Hexagonal Zr2CAs from first principles

This crystal was modelled from Ti2CAs (P63/mmc; itself a constructed crystal) by replacing Ti by Zr.

We optimised the atoms and lattice with plane-wave r2SCAN in our DFT code, keeping the symmetry. For comparison we relaxed it with the hybrid HSE06 (our DFT code) and PBEsol (our DFT code).

Computing times, on virtual CPUs of a shared AMD EPYC server
Method | k-points | One run
r2SCAN (our DFT code) | 14×14×3 | 50 s on 1 CPU
PBEsol (our DFT code) | 14×14×3 | 28 s on 1 CPU
LAK (VASP) | 14×14×3 | not given
HSE06 (our DFT code) | 11×11×3 | 53 s on 6 CPUs
HISS (our DFT code) | 11×11×3 | 66 s on 6 CPUs
One run is the wall time to compute the 8-atom cell from scratch, at fixed geometry with those k-points, plus any analysis of its bands, orbitals and charges, which differs between methods.

The formation energy's elemental references include diamond-cubic C. The resistivity is only the part that phonons cause in a perfect, ordered crystal, by the Boltzmann equation with harmonic phonons and no thermal expansion. In tests, half of 74 compounds measured 1.1 to 2 times r2SCAN's value, or 1.2 to 2.1 times PBEsol's, in part from their defects. A quarter measured more, carbides often several times as much, and a few about a third less than was computed. With a mean free path under about 3 nm a real metal's resistivity begins to saturate. That is left out, and may be why PBEsol puts titanium's and vanadium's about 25% high. Vanadium's is 60% high in r2SCAN, which makes its coupling too strong. The mean over directions is the inverse of the mean conductivity, and is near a polycrystal's value. HSE06 tends to make a metal's bands too wide and its moments too large, so a GGA is often nearer to measurement.

Hexagonal, P63/mmc (No. 194), with a = 3.493 Å, c = 12.496 Å
C 2a (0, 0, 0)
Zr 4f (2/3, 1/3, 0.1008)
As 2c (1/3, 2/3, 1/4)

At 0 K, r2SCAN finds no imaginary vibration in a supercell of 400 atoms.

Property | Method and value
Formation energy (eV/atom) | r2SCAN gives −1.177, HSE06 gives −1.161, PBEsol gives −1.070
Volume per atom (Å³) | r2SCAN gives 16.51, HSE06 gives 16.26, PBEsol gives 16.00
Resistivity from phonons at 300 K (mean over directions), in μΩ cm | r2SCAN gives 42.1, PBEsol gives 57.5
Bulk modulus (GPa) | PBEsol gives 172

It has no band gap in r2SCAN, and the states at the Fermi level are mainly Zr d. It has none in HSE06 or HISS either.